Relaxed structures: β-In0.25Ga1.75O3/β-Al1.5In0.5O3 on β-Al0.5Ga1.5O3(010)

Each layer is strained to the substrate's lattice, and an alloy is one ordered cell. In a superlattice, the layers' middles were held while the interfaces relaxed.

A superlattice of the two layers (Al21Ga25In10O84), relaxed in r2SCAN:
140
Lattice="5.761 0 0 -2.9107 11.788 0 0 0 21.7099" pbc="T T T"
Al 4.289 0.98 0.03
O 2.818 6.112 0.018
O 0.142 9.802 0.044
O 2.663 9.918 0.048
Ga -1.466 10.734 0.027
O 0.117 1.763 0.058
O 2.715 1.848 0.055
O 0.084 5.848 0.074
O -1.347 7.875 1.378
O 4.277 0.062 1.542
O 1.414 3.709 1.519
O 4.31 3.941 1.535
Al 0.029 4.814 1.531
Al 2.87 7.083 1.489
O 1.394 8.067 1.462
Al 1.298 1.75 1.559
Al 1.516 10.007 1.56
O -1.44 11.708 1.586
O 2.82 6.192 3.043
In -0.068 7.784 3.026
Al 4.299 0.992 3.064
O 0.144 1.751 3.076
O 2.706 1.852 3.064
In 2.907 4.023 3.056
O 0.102 5.655 3.094
O 0.142 9.938 3.064
O 2.699 10.002 3.069
Al -1.462 10.778 3.084
O 4.287 0.11 4.604
Al 1.289 1.716 4.604
O 1.404 3.666 4.604
O 4.271 3.897 4.604
Al 0.004 4.738 4.604
Al 2.847 7.05 4.604
O -1.42 7.891 4.604
O 1.446 8.122 4.604
Al 1.561 10.072 4.604
O -1.437 11.678 4.604
Al 4.302 0.994 6.139
O 0.15 1.745 6.139
O 2.7 1.832 6.139
In 2.896 3.989 6.139
O 0.076 5.639 6.139
O 2.774 6.149 6.139
In -0.046 7.799 6.139
O 0.15 9.956 6.139
O 2.7 10.043 6.139
Al -1.452 10.794 6.139
O 4.282 0.082 7.664
Al 1.304 1.724 7.662
O 1.417 3.676 7.678
O 4.27 3.907 7.673
Al 0.009 4.733 7.654
Al 2.846 7.064 7.683
O -1.424 7.92 7.685
O 1.428 8.115 7.687
Al 1.556 10.043 7.66
O -1.445 11.672 7.677
O 0.11 1.769 9.146
O 0.093 5.698 9.129
Al 4.283 0.983 9.185
O 2.711 1.854 9.153
In 2.918 4.031 9.219
O 2.83 6.203 9.249
O 0.137 9.933 9.221
O 2.694 9.977 9.209
Al -1.471 10.759 9.189
In -0.085 7.8 9.266
O 4.279 0.045 10.697
Ga 1.256 1.756 10.723
Al 1.516 9.995 10.723
O -1.448 11.66 10.707
O 1.473 3.75 10.77
O 4.287 3.857 10.763
Ga 0.01 4.857 10.77
Al 2.861 7.09 10.805
O 1.384 8.067 10.835
O -1.353 7.875 10.925
Ga 4.273 0.964 12.29
O 0.119 1.828 12.305
O 2.665 1.868 12.325
In 2.952 4.005 12.331
O 0.068 5.9 12.299
O 2.817 6.12 12.279
O 0.14 9.807 12.259
O 2.648 9.92 12.254
Ga -1.474 10.72 12.287
Ga -0.079 7.852 12.359
O 4.261 0.023 13.878
Ga 1.267 1.776 13.873
O 1.48 3.795 13.887
O 4.319 3.913 13.878
Ga 0.035 4.93 13.875
Ga 2.886 7.075 13.863
O -1.262 7.908 13.894
O 1.28 7.99 13.869
Ga 1.526 9.94 13.858
O -1.472 11.659 13.874
Ga 4.275 0.981 15.444
O 0.119 1.844 15.444
O 2.669 1.887 15.444
In 2.971 4.026 15.444
O 0.068 5.903 15.444
O 2.859 6.129 15.444
Ga -0.096 7.825 15.444
O 0.122 9.776 15.444
O 2.688 9.808 15.444
Ga -1.481 10.705 15.444
O 4.269 0.014 17.01
Ga 1.267 1.791 17.01
O 1.488 3.798 17.01
O 4.321 3.898 17.01
Ga 0.033 4.926 17.01
Ga 2.885 7.098 17.01
O -1.255 7.907 17.01
O 1.268 7.976 17.01
Ga 1.506 9.918 17.01
O -1.471 11.67 17.01
Ga 4.268 0.971 18.595
O 0.117 1.831 18.585
O 2.665 1.882 18.577
In 2.967 4.012 18.576
O 0.078 5.901 18.587
O 2.855 6.12 18.576
Ga -0.089 7.83 18.57
O 0.124 9.782 18.593
O 2.678 9.834 18.596
Ga -1.48 10.713 18.581
O 1.473 3.773 20.147
O 4.32 3.907 20.142
O -1.247 7.881 20.128
O -1.453 11.669 20.148
O 4.269 0.073 20.21
Ga 1.239 1.774 20.174
Ga 0.034 4.935 20.166
Ga 2.889 7.075 20.151
O 1.285 7.991 20.154
Ga 1.516 9.963 20.178
In 2.952 3.994 21.694
Ga -0.064 7.826 21.661
